Relaxed structures from a DFT study of these cases:
- an O vacancy near the interface of amorphous Al2O3 on amorphous InGaZn4O7
- an O vacancy with added H near the interface of amorphous Al2O3 on amorphous InGaZn4O7

They can include metastable forms and reference structures, such as a clean host or a free molecule. Learned potentials proposed many of the starting structures, and made any amorphous part.

A periodic cell (Al52Ga11HIn11O154Zn44, charge +3), relaxed in r2SCAN:
273
Lattice="11 0 0 0 11 0 0 0 25.5228" pbc="T T T"
O 2.201 0.304 0.016
Al 3.64 1.335 0.027
Zn 3.581 4.381 0.043
Zn 0.559 1.294 0.179
O 5.534 3.896 0.163
O 8.571 7.738 0.183
Al 10.702 4.559 0.368
Zn 2.285 6.936 0.363
Zn 10.532 7.885 0.4
Zn 5.108 8.627 0.377
Ga 6.672 0.489 0.487
In 7.566 5.812 0.647
O 7.025 9.719 0.589
O 3.231 8.818 0.796
Zn 8.615 2.322 1.383
O 2.999 5.572 1.454
O 6.021 7.185 1.455
O 3.949 1.868 1.689
O 10.411 1.554 1.817
O 6.88 1.355 2.1
O 7.74 3.987 2.054
O 0.88 7.588 2.094
In 7.741 8.445 2.129
In 5.686 3.177 2.22
O 10.845 4.462 2.172
Zn 4.467 6.491 2.38
Zn 1.363 5.691 2.578
O 8.724 6.613 2.597
Zn 2.367 8.879 2.598
Zn 10.641 10.886 2.742
Ga 3.026 0.939 2.998
O 9.508 9.351 3.002
O 1.629 10.665 3.004
Zn 0.318 2.75 3.159
O 4.843 4.84 3.349
Zn 10.452 7.642 3.461
In 8.936 4.802 3.61
O 3.774 7.867 3.625
O 6.936 9.564 3.694
Zn 6.261 0.529 3.755
O 2.135 2.385 3.823
O 4.337 10.915 3.785
O 5.395 2.411 4.282
Zn 5.237 8.902 4.423
O 1.94 5.437 4.471
Ga 8.635 10.014 4.646
O 10.16 3.338 4.72
In 3.407 3.813 4.659
O 10.258 0.16 4.795
Zn 5.734 5.711 4.816
O 0.907 8.378 4.825
Zn 1.054 10.339 4.993
O 9.9 6.32 5.072
Zn 2.58 7.29 5.065
O 7.536 4.942 5.241
O 7.636 0.479 5.365
Zn 4.223 0.474 5.648
O 6.315 7.331 5.587
In 0.335 4.813 5.737
Zn 9.386 1.623 5.867
In 6.453 3.083 5.94
Ga 8.094 6.815 5.918
O 8.837 8.667 5.922
O 4.765 4.477 6.129
O 2.359 0.187 6.179
O 4.995 9.725 6.181
In 10.729 7.944 6.527
O 1.79 3.538 6.623
Zn 1.407 1.631 6.913
O 3.222 7.674 6.851
Zn 6.58 10.74 6.852
O 5.359 1.449 6.998
O 8.086 2.591 7.141
Zn 5.275 8.116 7.23
O 0.483 6.134 7.431
Zn 2.75 9.565 7.372
O 10.596 1.494 7.545
O 8.606 6.778 7.75
O 0.777 9.271 7.659
Zn 4.644 5.116 7.912
Zn 2.192 6.832 8.217
O 6.614 9.64 8.435
Zn 4.142 1.11 8.483
Ga 1.894 3.799 8.476
O 5.552 6.722 8.54
Zn 10.927 10.787 8.465
Zn 6.905 2.178 8.635
Zn 9.626 2.876 8.571
O 2.5 2.091 8.872
O 5.863 3.933 8.926
Zn 10.114 5.732 8.894
O 3.76 10.255 8.918
O 3.023 5.122 8.988
Zn 7.185 5.599 9.004
In 8.229 8.491 8.979
O 0.309 3.954 9.38
O 8.691 4.469 9.407
O 9.374 10.124 9.552
O 5.521 1.426 9.904
O 8.453 2.04 10.047
O 2.424 7.462 10.029
Zn 5.623 10.315 10.122
O 1.051 10.837 10.07
O 10.36 7.148 10.224
O 7.466 7.148 10.396
Zn 5.511 7.395 10.381
Ga 5.326 3.159 10.544
In 2.742 9.524 10.63
Ga 8.491 0.357 10.754
In 1.943 1.553 10.836
Zn 3.322 5.663 10.909
Ga 0.941 7.201 11.103
Zn 10.645 9.782 11.141
Ga 8.388 3.648 11.18
O 4.686 8.904 11.248
O 3.579 3.389 11.258
Zn 0.335 4.378 11.303
O 7.104 10.428 11.373
O 6.608 3.891 11.605
Zn 8.867 6.993 11.704
O 9.584 4.971 11.868
O 4.893 6.189 11.906
O 2.954 0.156 12
O 9.86 0.339 11.988
O 1.099 8.785 12.002
O 1.608 5.721 12.081
O 0.775 2.688 12.155
H 3.525 3.576 12.216
O 9.336 8.697 12.581
Ga 10.265 1.806 12.933
O 8.6 2.59 12.882
Zn 6.376 5.37 12.857
Zn 4.747 7.917 12.981
Zn 7.674 9.633 13.023
O 7.934 6.315 13.606
Zn 10.953 8.658 13.605
Al 3.063 0.038 13.716
Zn 9.725 5.557 13.735
Al 2.045 5.985 13.947
O 2.991 7.478 13.853
Zn 1.742 2.717 14.115
O 2.903 4.343 14.114
O 6.329 8.395 14.084
O 3.388 1.645 14.218
O 0.207 6.805 14.191
Zn 4.711 2.982 14.303
O 0.266 1.41 14.383
O 6.396 4.051 14.443
O 4.183 9.863 14.433
Ga 8.129 3.215 14.592
O 1.633 10.018 14.616
O 7.237 10.689 14.619
O 9.89 3.941 14.744
Al 7.536 7.395 14.999
Al 2.922 8.742 15.044
Al 5.799 9.857 15.262
Al 0.433 0.113 15.519
O 1.72 5.833 15.79
O 9.065 7.864 15.818
O 9.812 10.435 15.823
O 8.032 1.933 15.901
Al 8.195 0.213 15.958
O 4.346 5.703 16.008
Al 0.216 6.774 16.019
Al 3.009 4.44 16.105
Al 5.946 4.839 16.127
O 1.516 3.253 16.175
O 4.673 3.268 16.234
Al 10.824 3.948 16.25
O 6.782 6.438 16.241
O 5.383 0.207 16.57
O 3.179 8.262 16.667
O 6.363 8.913 16.683
O 10.24 5.574 16.826
O 7.55 4.213 16.927
O 0.447 8.32 16.895
Al 9.782 9.016 16.923
O 0.943 0.577 17.041
Al 4.934 1.799 17.208
O 9.977 2.977 17.361
Al 1.661 2.032 17.53
Al 3.592 6.467 17.488
Al 8.085 2.59 17.621
Al 8.661 5.395 17.668
O 7.823 10.949 17.7
Al 6.449 7.478 17.816
O 3.329 1.558 17.933
O 3.05 4.722 17.897
Al 1.931 8.614 17.936
Al 6.137 10.249 17.978
O 6.281 2.411 18.243
O 5.087 6.505 18.466
O 7.806 6.615 18.606
O 9.569 9.407 18.639
O 2.421 7.12 18.651
O 2.293 10.051 18.826
O 1.167 2.941 18.943
O 8.873 1.867 19.114
O 5.964 8.823 19.071
Al 9.002 0.109 19.248
Al 10.272 3.073 19.18
O 9.157 4.537 19.197
O 5.158 0.194 19.3
Al 3.382 0.37 19.261
Al 2.546 4.177 19.491
Al 5.804 3.105 19.782
O 3.994 3.108 20.1
O 6.495 4.7 20.12
O 1.157 5.264 20.093
Al 5.224 5.922 20.134
O 0.778 8.412 20.055
Al 10.041 8.483 20.061
Al 8.192 5.625 20.231
O 10.723 0.233 20.263
Al 2.051 6.919 20.367
Al 1.231 10.142 20.42
O 9.387 6.973 20.493
O 7.792 10.769 20.545
O 3.588 5.569 20.647
Al 5.048 8.64 20.582
O 2.489 0.426 20.795
Al 6.152 0.343 20.877
O 10.595 3.004 20.983
O 3.318 8.319 20.982
O 5.939 2.062 21.189
O 5.882 7.169 21.205
Al 0.617 4.346 21.464
O 9.573 9.172 21.646
O 5.294 9.997 21.646
Al 10.78 1.394 21.692
Al 4.261 2.628 21.865
O 2.234 3.732 22.07
O 8.397 5.56 22.079
O 1.842 6.627 22.159
Al 9.065 7.3 22.217
Al 8.434 10.453 22.23
O 0.995 10.037 22.347
O 9.254 1.104 22.512
Al 3.315 5.325 22.537
Al 2.384 0.302 22.591
O 3.984 1.139 22.79
O 4.743 4.086 22.814
Al 2.987 8.065 22.765
O 6.863 0.296 22.983
O 1.091 1.582 22.969
O 10.819 4.792 22.995
O 7.655 7.955 23.002
Al 5.996 7.226 23.097
O 4.23 6.827 23.168
O 10.461 7.487 23.315
O 7.58 3.372 23.398
Al 8.988 4.564 23.367
Al 10.653 9.306 23.383
Al 5.089 10.559 23.386
Al 7.918 1.648 23.53
O 3.28 9.834 23.504
Al 0.839 6.339 23.684
Al 1.665 3.243 23.797
O 9 9.936 23.903
Al 6.068 4.215 23.992
O 2.301 5.085 24.108
O 5.776 8.864 24.1
O 6.553 5.882 24.216
O 1.955 7.856 24.245
Al 7.728 8.886 24.561
O 3.056 2.728 24.752
Al 2.147 9.558 25.029
O 5.071 0.399 25.086
O 0.425 3.142 25.138
O 0.322 9.544 25.101
O 9.091 4.707 25.154
O 8.04 1.464 25.259
O 0.365 6.124 25.454

A periodic cell (Al52Ga11HIn11O154Zn44, charge +3), relaxed in r2SCAN:
273
Lattice="11 0 0 0 11 0 0 0 25.5228" pbc="T T T"
O 2.19 0.308 0.004
Al 3.63 1.339 0.034
Zn 3.572 4.384 0.049
Zn 0.553 1.306 0.188
O 5.531 3.91 0.174
O 8.558 7.737 0.184
Al 10.689 4.567 0.372
Zn 2.273 6.936 0.368
Zn 10.52 7.888 0.424
Zn 5.098 8.627 0.385
Ga 6.659 0.487 0.49
O 7.004 9.715 0.596
In 7.554 5.81 0.659
O 3.218 8.819 0.797
Zn 8.614 2.318 1.385
O 2.998 5.576 1.461
O 6.017 7.185 1.457
O 3.944 1.874 1.693
O 10.414 1.557 1.827
O 6.878 1.358 2.098
O 7.745 3.983 2.067
O 0.877 7.588 2.101
In 7.743 8.444 2.135
In 5.688 3.18 2.232
O 10.845 4.465 2.175
Zn 4.468 6.49 2.389
Zn 1.363 5.693 2.587
O 8.727 6.615 2.602
Zn 2.365 8.877 2.61
Zn 10.667 10.89 2.761
Ga 3.037 0.94 3.014
O 9.519 9.357 2.998
O 1.645 10.666 3.023
Zn 0.332 2.756 3.165
O 4.861 4.848 3.365
Zn 10.461 7.65 3.486
In 8.951 4.805 3.619
O 3.78 7.87 3.627
O 6.947 9.556 3.705
Zn 6.293 0.526 3.756
O 2.15 2.392 3.838
O 4.368 10.914 3.769
O 5.401 2.412 4.298
Zn 5.231 8.92 4.423
O 1.955 5.435 4.473
Ga 8.659 10.011 4.647
O 10.191 3.346 4.731
In 3.427 3.821 4.671
O 10.283 0.161 4.803
Zn 5.751 5.723 4.839
O 0.926 8.374 4.831
Zn 1.075 10.334 5.045
O 9.921 6.318 5.08
Zn 2.597 7.285 5.074
O 7.552 4.944 5.252
O 7.656 0.471 5.36
Zn 4.276 0.516 5.623
O 6.352 7.342 5.597
In 0.358 4.827 5.751
Zn 9.421 1.622 5.869
Ga 8.131 6.827 5.932
O 8.88 8.665 5.914
In 6.479 3.098 5.95
O 4.777 4.484 6.149
O 2.42 0.233 6.157
O 4.976 9.728 6.19
In 10.769 7.971 6.561
O 1.831 3.568 6.653
O 3.265 7.654 6.85
Zn 6.599 10.717 6.838
Zn 1.442 1.659 6.869
O 5.413 1.449 6.989
O 8.139 2.593 7.123
Zn 5.327 8.101 7.23
Zn 2.843 9.575 7.335
O 0.536 6.158 7.438
O 10.657 1.513 7.545
O 0.838 9.382 7.571
O 8.653 6.791 7.764
Zn 4.649 5.081 7.952
Zn 2.273 6.81 8.239
O 6.647 9.585 8.395
Zn 4.198 1.131 8.473
Ga 1.936 3.806 8.507
O 5.573 6.688 8.537
Zn 0.016 10.829 8.514
Zn 6.976 2.152 8.612
Zn 9.687 2.885 8.56
O 2.595 2.133 8.933
O 5.913 3.897 8.902
Zn 10.159 5.74 8.889
O 3.804 10.283 8.91
Zn 7.211 5.578 9.004
In 8.254 8.475 9.04
O 3.062 5.109 9.11
O 0.347 3.974 9.394
O 8.738 4.465 9.393
O 9.451 10.098 9.558
O 5.624 1.384 9.874
O 8.534 2.019 10.033
O 2.393 7.588 9.963
Zn 5.638 10.269 10.073
O 1.096 10.925 10.149
O 10.397 7.122 10.249
O 7.456 7.103 10.413
Zn 5.459 7.32 10.375
Ga 5.387 3.11 10.529
In 2.764 9.556 10.611
Ga 8.522 0.327 10.719
In 2.126 1.625 10.918
Ga 8.439 3.638 11.148
Zn 3.384 5.29 11.12
Ga 1.014 7.203 11.083
O 4.703 8.873 11.221
Zn 10.719 9.806 11.178
Zn 0.367 4.389 11.315
O 7.144 10.354 11.295
O 3.82 3.298 11.511
O 6.672 3.928 11.555
Zn 8.896 6.945 11.68
O 9.615 4.95 11.891
O 3.045 0.125 12.007
O 4.896 6.168 11.967
O 9.801 0.257 12.051
O 1.654 5.733 12.095
O 1.082 8.75 12.079
O 0.767 2.671 12.159
O 9.285 8.628 12.609
O 8.581 2.546 12.829
Zn 6.452 5.396 12.814
Ga 10.247 1.762 12.901
Zn 4.761 7.943 12.964
Zn 7.675 9.665 12.999
Zn 4.369 3.372 13.466
O 7.965 6.298 13.629
Zn 10.864 8.476 13.611
Al 3.078 0.054 13.723
Zn 9.732 5.507 13.77
O 3.031 7.514 13.892
Al 2.067 6.045 14.003
O 3.32 1.72 14.107
Zn 1.624 2.742 14.102
O 6.347 8.418 14.074
O 2.778 4.385 14.176
O 0.278 6.676 14.295
O 0.192 1.419 14.402
O 6.315 4.03 14.411
O 4.223 9.904 14.431
Ga 8.026 3.145 14.507
O 7.253 10.706 14.614
O 1.702 10.09 14.658
O 9.78 3.884 14.755
Al 7.594 7.454 14.958
Al 2.961 8.797 15.067
H 3.867 2.229 15.302
Al 5.826 9.866 15.264
Al 0.435 0.116 15.519
O 9.121 7.877 15.783
O 9.811 10.445 15.844
O 7.959 1.942 15.886
Al 8.202 0.229 15.961
O 4.236 2.869 16.026
Al 6.104 4.942 16.006
O 1.939 5.971 15.954
Al 2.995 4.333 16.123
O 4.433 5.471 16.057
Al 0.34 6.719 16.134
O 1.41 3.272 16.191
Al 10.697 3.847 16.25
O 6.792 6.535 16.192
O 5.335 0.172 16.594
O 3.252 8.296 16.681
O 6.442 8.957 16.69
O 10.278 5.521 16.831
O 7.557 4.255 16.908
O 0.478 8.321 16.916
Al 9.812 9.014 16.918
O 0.917 0.59 17.048
Al 4.835 1.72 17.258
O 9.886 2.91 17.402
Al 3.53 6.385 17.432
Al 1.605 2.041 17.579
Al 8.007 2.579 17.611
O 7.8 0.039 17.714
Al 8.682 5.408 17.684
Al 6.421 7.504 17.801
O 3.068 4.621 17.922
Al 1.986 8.613 17.929
O 3.253 1.535 18.025
Al 6.139 10.265 17.988
O 6.16 2.511 18.159
O 5.037 6.537 18.427
O 7.78 6.624 18.576
O 2.383 7.082 18.624
O 9.539 9.428 18.625
O 2.286 10.032 18.858
O 1.09 2.952 18.974
O 5.93 8.84 19.062
O 8.748 1.915 19.184
Al 10.195 3.073 19.223
O 9.146 4.572 19.213
Al 8.97 0.146 19.26
O 5.158 0.237 19.301
Al 3.366 0.346 19.319
Al 2.512 4.164 19.528
Al 5.753 3.126 19.764
O 3.959 3.097 20.137
O 6.456 4.717 20.093
O 1.122 5.272 20.1
Al 5.183 5.942 20.09
O 0.744 8.407 20.078
Al 10.007 8.504 20.056
Al 8.143 5.646 20.232
O 10.693 0.257 20.256
Al 2.019 6.919 20.356
Al 1.197 10.137 20.438
O 9.325 7.005 20.481
O 7.771 10.752 20.549
O 3.561 5.567 20.636
Al 5.027 8.643 20.579
O 2.453 0.416 20.824
Al 6.148 0.357 20.902
O 10.543 3.014 21.019
O 3.297 8.316 20.972
O 5.942 2.085 21.172
O 5.863 7.168 21.183
Al 0.576 4.36 21.474
O 5.264 10.005 21.637
Al 10.762 1.399 21.71
O 9.56 9.184 21.651
Al 4.276 2.624 21.88
O 2.193 3.754 22.072
O 8.376 5.569 22.074
O 1.825 6.632 22.159
Al 9.045 7.311 22.214
Al 8.415 10.45 22.236
O 0.957 10.056 22.362
O 9.236 1.097 22.521
Al 3.291 5.327 22.533
Al 2.36 0.307 22.614
O 3.976 1.137 22.79
O 4.724 4.089 22.825
Al 2.967 8.063 22.76
O 6.837 0.309 22.963
O 1.076 1.595 22.981
O 10.791 4.816 23.006
O 7.632 7.967 22.993
Al 5.98 7.227 23.087
O 4.216 6.829 23.155
O 10.44 7.494 23.314
O 7.562 3.379 23.401
Al 8.965 4.579 23.372
Al 10.628 9.311 23.398
Al 5.066 10.556 23.387
Al 7.9 1.654 23.53
O 3.258 9.835 23.5
Al 0.82 6.349 23.687
Al 1.654 3.255 23.802
O 8.972 9.938 23.912
Al 6.053 4.225 24
O 2.289 5.093 24.114
O 5.756 8.868 24.099
O 6.543 5.891 24.213
O 1.941 7.857 24.246
Al 7.706 8.88 24.567
O 3.049 2.733 24.753
Al 2.131 9.556 25.034
O 5.059 0.402 25.085
O 0.416 3.152 25.142
O 0.305 9.542 25.111
O 9.075 4.711 25.16
O 8.023 1.464 25.257
O 0.351 6.133 25.458

A periodic cell (Al52Ga11HIn11O154Zn44, charge +1), relaxed in r2SCAN:
273
Lattice="11 0 0 0 11 0 0 0 25.5228" pbc="T T T"
Al 3.634 1.34 0.061
Zn 3.586 4.391 0.066
Zn 0.557 1.307 0.227
O 5.542 3.912 0.181
O 8.556 7.741 0.167
Al 10.688 4.564 0.358
Zn 2.247 6.966 0.384
Zn 10.511 7.893 0.424
Zn 5.088 8.627 0.38
Ga 6.644 0.493 0.52
O 7.005 9.722 0.582
In 7.553 5.802 0.673
O 3.209 8.833 0.789
Zn 8.608 2.308 1.414
O 2.989 5.595 1.446
O 6.004 7.19 1.431
O 3.958 1.87 1.714
O 10.405 1.549 1.833
O 6.869 1.366 2.123
O 7.741 3.975 2.073
O 10.84 4.468 2.147
O 0.861 7.603 2.059
In 7.729 8.445 2.132
In 5.684 3.187 2.299
Zn 4.456 6.514 2.392
Zn 1.342 5.696 2.571
O 8.687 6.592 2.559
Zn 2.338 8.903 2.625
Zn 10.684 10.892 2.815
O 9.511 9.351 2.98
O 1.647 10.687 3.016
Ga 3.03 0.952 3.054
Zn 0.31 2.774 3.171
O 4.852 4.867 3.337
Zn 10.464 7.662 3.485
In 8.913 4.813 3.643
O 3.778 7.912 3.607
O 6.933 9.572 3.674
Zn 6.31 0.604 3.837
O 2.143 2.442 3.788
O 4.396 10.974 3.796
O 5.444 2.484 4.424
O 1.92 5.479 4.438
Zn 5.204 9.004 4.436
Ga 8.625 10.002 4.636
O 10.165 3.371 4.707
In 3.387 3.856 4.685
O 10.25 0.161 4.8
Zn 5.711 5.765 4.84
O 0.91 8.379 4.783
O 9.915 6.329 5.038
Zn 2.588 7.306 5.054
Zn 1.013 10.331 5.198
O 7.534 5.013 5.276
O 7.64 0.441 5.365
O 6.331 7.401 5.57
Zn 4.314 0.648 5.654
In 0.34 4.844 5.735
Zn 9.379 1.592 5.909
Ga 8.099 6.848 5.922
O 8.879 8.656 5.889
O 2.454 0.308 6.086
O 4.631 4.67 6.101
In 6.43 3.253 6.211
O 4.971 9.805 6.211
In 10.766 7.976 6.542
O 1.816 3.619 6.609
O 3.247 7.752 6.803
Zn 1.489 1.677 6.935
Zn 6.585 10.846 6.908
O 5.378 1.499 7.085
O 8.148 2.465 7.184
Zn 5.324 8.163 7.211
O 0.821 9.543 7.343
Zn 2.925 9.688 7.3
O 0.531 6.196 7.415
O 10.675 1.526 7.533
O 8.653 6.807 7.747
Zn 4.658 5.159 7.971
O 6.214 4.064 8.238
Zn 2.323 6.818 8.172
O 6.655 9.653 8.41
Zn 9.647 2.875 8.524
Ga 1.972 3.841 8.479
O 5.555 6.798 8.538
Zn 0.003 10.848 8.486
Zn 4.243 1.283 8.636
O 2.483 2.083 8.747
Zn 6.903 2.398 8.903
Zn 7.261 5.599 8.909
Zn 10.199 5.741 8.903
O 3.812 10.382 8.938
In 8.209 8.475 9.03
O 3.071 5.162 9.075
O 0.386 4.005 9.378
O 8.791 4.468 9.41
O 9.46 10.072 9.522
O 2.327 7.718 9.824
O 5.615 1.429 10.085
O 8.551 2.022 10.076
Zn 5.628 10.274 10.081
O 1.054 10.931 10.134
O 10.413 7.146 10.246
O 7.466 7.088 10.404
Zn 5.446 7.301 10.39
In 2.764 9.607 10.602
Ga 8.5 0.295 10.653
In 2.05 1.667 10.82
Ga 1.071 7.203 11.019
O 3.53 3.146 11.181
Ga 8.404 3.685 11.151
Zn 3.469 5.061 11.174
O 4.677 8.879 11.235
Zn 10.699 9.757 11.159
O 6.59 3.951 11.334
Zn 0.354 4.399 11.297
O 7.175 10.265 11.272
Ga 5.276 2.506 11.615
Zn 8.913 6.973 11.674
O 9.61 4.973 11.908
O 2.96 0.188 12.044
O 9.724 0.185 12.041
O 1.67 5.739 12.038
O 4.885 6.145 11.953
O 1.141 8.757 12.019
O 0.655 2.639 12.114
O 9.377 8.598 12.693
Ga 10.178 1.712 12.837
O 8.555 2.583 12.835
Zn 6.447 5.307 12.754
Zn 4.762 7.895 12.951
Zn 7.765 9.681 13.008
O 7.936 6.322 13.587
Zn 0.03 8.576 13.642
Al 2.886 10.874 13.713
Zn 9.733 5.599 13.763
Al 2.045 6 13.93
O 3.041 7.452 13.884
Zn 5.117 2.716 13.988
Zn 1.508 2.792 13.988
O 6.326 8.433 14.068
O 2.62 4.347 14.165
O 0.315 6.687 14.319
O 0.031 1.414 14.396
O 6.56 4.107 14.498
O 4.125 9.859 14.458
O 2.693 1.336 14.581
Ga 8.194 3.183 14.551
O 1.51 9.861 14.621
O 7.232 10.712 14.61
O 9.876 3.971 14.769
Al 7.586 7.457 14.929
Al 2.926 8.686 15.092
H 3.371 1.775 15.167
Al 5.788 9.852 15.234
Al 0.395 0.13 15.5
O 4.317 2.801 15.791
O 9.086 7.869 15.806
O 7.992 1.95 15.9
O 9.783 10.436 15.869
Al 8.182 0.222 15.965
Al 3.043 4.271 16.003
Al 6.167 4.966 16.046
O 4.473 5.422 16.013
O 2.007 5.998 16.012
O 1.421 3.265 16.219
O 6.807 6.564 16.203
Al 0.401 6.715 16.15
Al 10.754 3.883 16.281
O 5.333 0.175 16.558
O 3.255 8.287 16.715
O 6.389 8.962 16.684
O 10.329 5.548 16.884
Al 9.809 8.997 16.917
O 0.893 0.559 17.044
O 7.592 4.282 16.988
O 0.474 8.304 16.955
Al 4.834 1.757 17.123
O 9.901 2.945 17.408
Al 3.506 6.324 17.378
Al 1.601 2.017 17.537
Al 8.02 2.596 17.612
O 7.775 0.029 17.719
Al 8.733 5.428 17.725
Al 6.417 7.505 17.79
O 3.275 1.545 17.946
O 3.122 4.541 17.868
Al 1.984 8.583 17.966
Al 6.11 10.265 17.969
O 6.142 2.503 18.11
O 5.032 6.516 18.392
O 7.778 6.626 18.597
O 2.396 7.033 18.622
O 9.528 9.422 18.627
O 2.309 10.036 18.844
O 1.108 2.905 18.967
O 5.933 8.835 19.059
Al 8.957 0.135 19.242
O 8.755 1.911 19.17
Al 10.211 3.065 19.223
O 5.153 0.221 19.301
Al 3.374 0.378 19.276
O 9.18 4.581 19.253
Al 2.516 4.119 19.466
Al 5.736 3.107 19.721
O 0.764 8.409 20.037
Al 10.022 8.503 20.049
O 3.947 3.068 20.118
O 6.451 4.695 20.073
O 1.15 5.229 20.084
Al 5.189 5.933 20.058
O 10.697 0.251 20.246
Al 8.14 5.648 20.238
Al 2.055 6.876 20.348
Al 1.212 10.145 20.41
O 9.343 7.003 20.483
O 7.773 10.756 20.55
O 3.579 5.553 20.631
Al 5.035 8.636 20.572
O 2.465 0.429 20.797
Al 6.142 0.349 20.887
O 10.564 2.994 21.015
O 3.307 8.302 20.964
O 5.943 2.08 21.141
O 5.871 7.153 21.166
Al 0.602 4.336 21.471
O 9.57 9.188 21.642
O 5.277 9.992 21.639
Al 10.773 1.381 21.708
Al 4.281 2.622 21.865
O 2.214 3.734 22.081
O 8.367 5.576 22.075
O 1.831 6.617 22.144
Al 9.05 7.313 22.209
Al 8.417 10.45 22.231
O 0.968 10.054 22.334
O 9.244 1.095 22.524
Al 3.306 5.312 22.53
Al 2.374 0.306 22.591
O 3.989 1.133 22.773
O 4.739 4.078 22.819
Al 2.975 8.055 22.75
O 6.841 0.311 22.964
O 1.091 1.584 22.971
O 10.791 4.814 22.983
O 7.633 7.977 22.977
O 4.223 6.821 23.143
Al 5.987 7.218 23.078
O 10.451 7.494 23.295
O 7.568 3.37 23.395
Al 8.965 4.578 23.364
Al 10.637 9.31 23.381
Al 5.073 10.556 23.387
Al 7.908 1.646 23.545
O 3.262 9.835 23.486
Al 0.828 6.342 23.678
Al 1.675 3.241 23.809
O 8.977 9.935 23.901
Al 6.059 4.218 24.009
O 2.296 5.084 24.106
O 5.755 8.863 24.092
O 6.551 5.887 24.202
O 1.948 7.854 24.23
Al 7.705 8.886 24.562
O 3.069 2.733 24.765
Al 2.133 9.563 25.023
O 5.056 0.402 25.086
O 0.42 3.145 25.128
O 9.074 4.71 25.146
O 0.311 9.542 25.085
O 8.012 1.463 25.272
O 0.344 6.13 25.434
O 2.19 0.316 25.514
